Relaxed structures: W(110) on LiAlO2(100) (γ-LiAlO2 structure)

The metal film is strained to fit the substrate, and the learned potential PET-MAD placed it. DFT then relaxed the substrate's upper half and the film's two nearest planes, with the rest of the film rigid.

The substrate's slab alone (16 Al, 16 Li and 32 O atoms), relaxed in r2SCAN+rVV10:
64
Lattice="5.1427 0 0 0 12.466 0 0 0 28.3134" pbc="T T F"
O 3.556 4.711 5.5
O 3.556 10.944 5.5
Li 1.772 4.626 5.553
Li 1.772 10.859 5.553
O 3.462 1.395 5.662
O 3.462 7.628 5.662
Al 1.791 1.472 5.855
Al 1.791 7.705 5.855
O 0.86 0.061 5.994
Li 4.214 3.12 5.992
O 0.86 6.294 5.994
Li 4.214 9.353 5.992
Al 4.231 6.111 6.153
Al 4.231 12.344 6.153
O 1.057 2.955 6.252
O 1.057 9.188 6.252
Al 0.855 3.137 8.02
O 4.117 6.112 7.959
Al 0.855 9.37 8.02
O 4.117 12.345 7.959
Li 0.889 6.19 8.099
Li 0.889 12.423 8.099
O 4.273 3.225 8.186
O 4.273 9.458 8.186
O 1.718 4.545 8.563
O 1.718 10.778 8.563
Li 3.53 1.558 8.671
Al 3.472 4.675 8.729
Li 3.53 7.791 8.671
Al 3.472 10.908 8.729
O 1.504 1.688 8.777
O 1.504 7.921 8.777
Al 1.685 1.617 10.539
O 3.623 4.834 10.494
Al 1.685 7.85 10.539
O 3.623 11.067 10.494
Li 1.645 4.664 10.612
Li 1.645 10.897 10.612
O 3.424 1.443 10.676
O 3.424 7.676 10.676
O 0.887 0.153 11.213
O 0.887 6.386 11.213
Al 4.205 0.024 11.303
O 1.051 3.038 11.291
Al 4.205 6.257 11.303
O 1.051 9.271 11.291
Li 4.149 3.142 11.355
Li 4.149 9.375 11.355
Al 0.915 0.026 13.132
Al 0.88 3.119 13.096
O 4.278 6.217 13.07
Al 0.915 6.259 13.132
Al 0.88 9.352 13.096
O 4.278 12.45 13.07
O 4.312 3.128 13.274
O 4.312 9.361 13.274
O 1.588 4.705 13.525
O 1.588 10.938 13.525
O 1.583 1.555 13.625
O 1.583 7.788 13.625
Li 3.454 1.608 13.717
Li 3.446 4.633 13.723
Li 3.454 7.841 13.717
Li 3.446 10.866 13.723

The strained film alone (36 W atoms), relaxed in r2SCAN+rVV10:
36
Lattice="5.1427 0 0 0 12.466 0 0 0 28.3134" pbc="T T F"
W 5.048 0.983 15.935
W 2.191 2.369 15.935
W 4.476 3.754 15.935
W 1.619 5.139 15.935
W 3.905 6.524 15.935
W 1.048 7.909 15.935
W 3.333 9.294 15.935
W 0.476 10.679 15.935
W 2.762 12.064 15.935
W 1.325 0.297 18.084
W 3.611 1.682 18.084
W 0.754 3.067 18.084
W 3.04 4.452 18.084
W 0.182 5.837 18.084
W 2.468 7.223 18.084
W 4.754 8.608 18.084
W 1.897 9.993 18.084
W 4.182 11.378 18.084
W 5.04 0.99 20.315
W 2.182 2.375 20.315
W 4.468 3.76 20.315
W 1.611 5.145 20.315
W 3.897 6.531 20.315
W 1.04 7.916 20.315
W 3.325 9.301 20.315
W 0.468 10.686 20.315
W 2.754 12.071 20.315
W 1.325 0.297 22.55
W 3.611 1.683 22.55
W 0.754 3.068 22.55
W 3.04 4.453 22.55
W 0.183 5.838 22.55
W 2.468 7.223 22.55
W 4.754 8.608 22.55
W 1.897 9.993 22.55
W 4.182 11.378 22.55
